Relaxed structures from a DFT study of one Rh atom on free-standing graphene with a divacancy rebuilt as three pentagons and three heptagons

They can include metastable forms and reference structures, such as a clean host or a free molecule. Learned potentials proposed many of the starting structures, and made any amorphous part.

A slab (C70Rh, net moment 3 μB), relaxed in r2SCAN+rVV10:
71
Lattice="14.7285 0 0 -7.3642 12.7552 0 0 0 14" pbc="T T F"
C 7.351 12.735 6.042
C 5.097 11.248 6.15
C 6.606 11.445 6.13
C 1.486 0.018 6.246
C 3.754 0.704 6.19
C 6.213 0.708 6.186
C 8.701 0.712 6.185
C 11.248 0.723 6.204
C 2.442 1.227 6.171
C 4.964 1.409 6.182
C 7.445 1.413 6.183
C 9.949 1.421 6.2
C 12.45 1.51 6.237
C -0.16 2.73 6.185
C 2.369 2.666 6.156
C 4.905 2.811 6.171
C 7.389 2.836 6.185
C 9.847 2.846 6.213
C 12.247 2.903 6.238
C 1.122 3.385 6.164
C 3.62 3.437 6.163
C 6.139 3.531 6.177
C -1.269 3.604 6.216
C 8.603 3.556 6.2
C 11.029 3.6 6.23
C 1.164 4.855 6.176
C 3.63 4.871 6.168
C 6.124 4.943 6.181
C -1.264 5.005 6.213
C 8.581 4.984 6.201
C 11.011 5.031 6.222
C 2.401 5.58 6.172
C 4.864 5.605 6.177
C -2.496 5.736 6.219
C -0.02 5.654 6.193
C 7.35 5.678 6.191
C 9.783 5.746 6.21
C 2.42 7.016 6.18
C 4.868 7.024 6.181
C -0.014 7.083 6.194
C 7.342 7.107 6.188
C -2.501 7.156 6.21
C 9.763 7.184 6.204
C 3.647 7.729 6.181
C -1.241 7.818 6.203
C 1.217 7.777 6.187
C 6.099 7.753 6.181
C -3.736 7.893 6.207
C 8.524 7.912 6.191
C -1.225 9.23 6.201
C 1.24 9.206 6.186
C 3.663 9.159 6.177
C 6.088 9.152 6.166
C -3.746 9.327 6.209
C 8.476 9.381 6.181
C 4.88 9.849 6.163
C 0.024 9.925 6.192
C 2.481 9.913 6.178
C -2.461 9.953 6.209
C 7.191 10.039 6.155
C -5 10.104 6.208
C 0.082 11.347 6.188
C 2.588 11.34 6.176
C -2.398 11.353 6.209
C -4.919 11.539 6.23
C 1.338 12.048 6.182
C 3.884 12.033 6.171
C -3.612 12.06 6.217
C -1.151 12.053 6.193
C -0.73 1.297 6.251
Rh 0.203 0.349 7.958

A slab (C70Rh), relaxed in r2SCAN+rVV10:
71
Lattice="14.7285 0 0 -7.3642 12.7552 0 0 0 14" pbc="T T F"
C 0.024 0.044 6.093
C 1.496 0.016 6.089
C 3.753 0.703 6.086
C 6.211 0.712 6.084
C 8.703 0.716 6.083
C 11.249 0.728 6.083
C 2.433 1.213 6.09
C -0.737 1.305 6.089
C 4.965 1.411 6.087
C 7.444 1.419 6.084
C 9.949 1.426 6.082
C 12.478 1.504 6.083
C -0.168 2.715 6.089
C 2.365 2.661 6.093
C 4.907 2.811 6.091
C 7.39 2.837 6.086
C 9.847 2.851 6.081
C 12.254 2.903 6.081
C 1.119 3.38 6.092
C 3.616 3.434 6.094
C 6.138 3.531 6.09
C -1.27 3.603 6.084
C 8.607 3.557 6.084
C 11.034 3.599 6.08
C 1.164 4.85 6.092
C 3.627 4.866 6.096
C 6.124 4.945 6.091
C -1.263 5.006 6.084
C 8.586 4.985 6.084
C 11.016 5.028 6.081
C 2.398 5.576 6.095
C 4.865 5.604 6.095
C -2.491 5.737 6.082
C -0.021 5.656 6.088
C 7.352 5.679 6.088
C 9.787 5.743 6.082
C 2.418 7.016 6.094
C 4.87 7.023 6.098
C -0.014 7.082 6.087
C 7.345 7.104 6.09
C -2.496 7.158 6.082
C 9.768 7.183 6.083
C 3.645 7.731 6.097
C 6.1 7.744 6.097
C -1.24 7.819 6.083
C 1.218 7.777 6.089
C -3.734 7.897 6.081
C 8.534 7.911 6.086
C -1.225 9.234 6.081
C 1.24 9.208 6.086
C 3.654 9.156 6.096
C 6.092 9.153 6.09
C -3.742 9.33 6.08
C 8.506 9.374 6.086
C 0.022 9.929 6.083
C 2.478 9.914 6.089
C 4.878 9.854 6.09
C -2.457 9.955 6.08
C -4.997 10.107 6.082
C 7.211 10.053 6.095
C 0.077 11.349 6.082
C 2.581 11.348 6.086
C 5.098 11.273 6.095
C -2.402 11.357 6.08
C 6.631 11.488 6.107
C -4.939 11.56 6.083
C -3.615 12.065 6.082
C -1.156 12.055 6.081
C 1.334 12.053 6.084
C 3.863 12.055 6.087
Rh 6.098 10.564 7.92

A slab (C70Rh, net moment 2 μB), relaxed in r2SCAN+rVV10:
71
Lattice="14.7285 0 0 -7.3642 12.7552 0 0 0 14" pbc="T T F"
C 0.017 0.001 6.056
C 1.51 0.003 6.073
C 3.75 0.696 6.08
C 6.199 0.705 6.091
C 8.681 0.71 6.101
C 11.219 0.72 6.121
C 2.422 1.203 6.091
C 4.951 1.405 6.096
C 7.429 1.412 6.106
C 9.927 1.419 6.126
C 2.35 2.649 6.14
C 4.889 2.808 6.127
C 7.372 2.834 6.137
C 3.598 3.426 6.146
C 6.119 3.527 6.148
C -1.244 9.228 6.135
C 1.221 9.203 6.132
C -3.766 9.33 6.149
C -2.477 9.949 6.121
C 0.006 9.921 6.114
C 2.462 9.911 6.129
C -5.016 10.107 6.143
C 0.065 11.344 6.092
C 2.564 11.338 6.105
C 5.065 11.255 6.149
C -2.413 11.351 6.092
C -4.941 11.553 6.092
C 1.316 12.046 6.091
C 3.853 12.035 6.11
C -3.615 12.06 6.08
C -1.166 12.051 6.086
C 13.954 1.276 6.248
C 12.429 1.5 6.168
C -0.184 2.724 6.245
C 9.827 2.844 6.165
C 12.227 2.899 6.217
C 1.1 3.371 6.199
C 8.585 3.552 6.166
C 11.011 3.595 6.209
C 1.145 4.848 6.2
C 3.61 4.863 6.173
C 6.106 4.941 6.182
C -1.283 5.002 6.239
C 8.563 4.984 6.196
C 10.994 5.028 6.222
C -0.04 5.648 6.215
C 2.381 5.574 6.183
C 4.845 5.601 6.187
C -2.514 5.733 6.226
C 7.331 5.675 6.201
C 9.765 5.742 6.211
C 2.403 7.013 6.177
C 4.851 7.023 6.201
C -0.032 7.08 6.185
C 7.324 7.108 6.219
C -2.519 7.156 6.199
C 9.746 7.182 6.205
C 3.628 7.728 6.184
C -1.26 7.815 6.175
C 1.198 7.772 6.163
C 6.08 7.753 6.222
C -3.755 7.892 6.187
C 8.508 7.908 6.211
C 3.646 9.16 6.168
C 6.075 9.158 6.227
C 8.464 9.385 6.202
C 4.861 9.857 6.183
C 7.178 10.03 6.235
C 6.588 11.48 6.238
C -1.289 3.598 6.251
Rh 6.803 12.748 7.944

A slab (C70Rh), relaxed in r2SCAN+rVV10:
71
Lattice="14.7285 0 0 -7.3642 12.7552 0 0 0 14" pbc="T T F"
C -0.013 0.02 6.055
C 11.257 0.715 6.136
C -0.757 1.315 6.067
C 9.958 1.409 6.143
C 12.471 1.503 6.085
C -0.174 2.704 6.082
C 9.849 2.835 6.12
C 12.247 2.904 6.07
C 1.115 3.365 6.134
C 8.609 3.542 6.141
C -1.276 3.601 6.068
C 11.032 3.591 6.086
C 1.163 4.834 6.137
C -1.263 4.995 6.081
C 8.584 4.971 6.126
C 11.014 5.021 6.08
C -0.018 5.643 6.111
C -2.494 5.726 6.077
C 9.787 5.733 6.096
C -2.496 7.145 6.091
C -0.009 7.068 6.129
C 9.769 7.168 6.095
C -1.236 7.806 6.116
C -3.73 7.878 6.093
C 8.532 7.895 6.118
C -1.221 9.216 6.144
C -3.74 9.312 6.116
C 8.492 9.36 6.119
C -2.456 9.938 6.147
C -4.99 10.081 6.119
C 3.756 0.687 6.246
C 6.217 0.694 6.219
C 8.708 0.7 6.179
C 2.447 1.208 6.245
C 4.969 1.395 6.237
C 7.452 1.402 6.194
C 2.365 2.643 6.2
C 4.907 2.795 6.221
C 7.393 2.822 6.18
C 3.621 3.421 6.207
C 6.143 3.518 6.197
C 3.631 4.854 6.192
C 6.127 4.929 6.182
C 2.402 5.563 6.173
C 4.868 5.593 6.194
C 7.355 5.665 6.152
C 2.423 7.002 6.183
C 4.873 7.012 6.203
C 7.348 7.093 6.15
C 3.652 7.718 6.208
C 6.105 7.743 6.19
C 1.221 7.764 6.166
C 3.67 9.147 6.224
C 6.101 9.144 6.201
C 1.245 9.192 6.183
C 4.889 9.846 6.235
C 0.03 9.913 6.173
C 2.489 9.902 6.208
C 7.21 10.019 6.161
C 5.092 11.237 6.236
C -2.397 11.338 6.193
C 0.086 11.334 6.191
C 2.59 11.328 6.199
C -4.92 11.519 6.163
C 6.643 11.451 6.242
C -3.607 12.043 6.207
C -1.147 12.04 6.206
C 1.342 12.037 6.19
C 3.891 12.028 6.195
C -5.877 12.728 6.247
Rh 7.635 12.273 7.945

A slab (C70Rh, net moment 3 μB), relaxed in r2SCAN+rVV10:
71
Lattice="14.7285 0 0 -7.3642 12.7552 0 0 0 14" pbc="T T F"
Rh 14.31 0.005 6.043
C 6.606 11.476 7.748
C 6.211 0.705 7.846
C 8.695 0.709 7.848
C 11.235 0.72 7.846
C 13.97 1.28 7.751
C 4.964 1.406 7.846
C 7.442 1.412 7.844
C 9.942 1.419 7.843
C 12.444 1.504 7.825
C -0.169 2.727 7.763
C 2.365 2.652 7.831
C 4.902 2.806 7.833
C 7.385 2.833 7.833
C 9.841 2.844 7.827
C 12.241 2.9 7.798
C 1.114 3.375 7.793
C 3.614 3.428 7.824
C 6.135 3.528 7.824
C -1.274 3.599 7.769
C 8.6 3.553 7.825
C 11.026 3.597 7.807
C 1.159 4.848 7.791
C 3.625 4.864 7.805
C 6.121 4.94 7.806
C -1.269 5.003 7.778
C 8.578 4.982 7.81
C 11.008 5.028 7.8
C -0.024 5.649 7.784
C 2.397 5.575 7.798
C 4.86 5.601 7.797
C -2.499 5.734 7.793
C 7.347 5.675 7.799
C 9.782 5.743 7.806
C 2.417 7.013 7.795
C 4.866 7.022 7.782
C -0.017 7.081 7.798
C 7.34 7.106 7.784
C -2.504 7.154 7.805
C 9.761 7.181 7.806
C 3.644 7.728 7.787
C -1.243 7.815 7.808
C 1.214 7.773 7.803
C 6.096 7.752 7.77
C -3.739 7.891 7.813
C 8.524 7.907 7.794
C -1.229 9.227 7.825
C 1.236 9.203 7.818
C 3.662 9.159 7.794
C 6.09 9.156 7.762
C -3.75 9.328 7.828
C 8.478 9.381 7.794
C -2.461 9.949 7.836
C 0.021 9.922 7.83
C 2.478 9.912 7.818
C 4.877 9.856 7.788
C 7.195 10.028 7.761
C -4.999 10.105 7.834
C -2.4 11.349 7.846
C 0.078 11.343 7.842
C 2.578 11.337 7.838
C 5.08 11.252 7.82
C 1.331 12.046 7.846
C 3.871 12.035 7.843
C -1.153 12.051 7.846
C 1.514 0.001 7.883
C 3.759 0.697 7.859
C 2.438 1.208 7.863
C -4.926 11.546 7.864
C -3.605 12.058 7.86
C 0.025 0 7.957
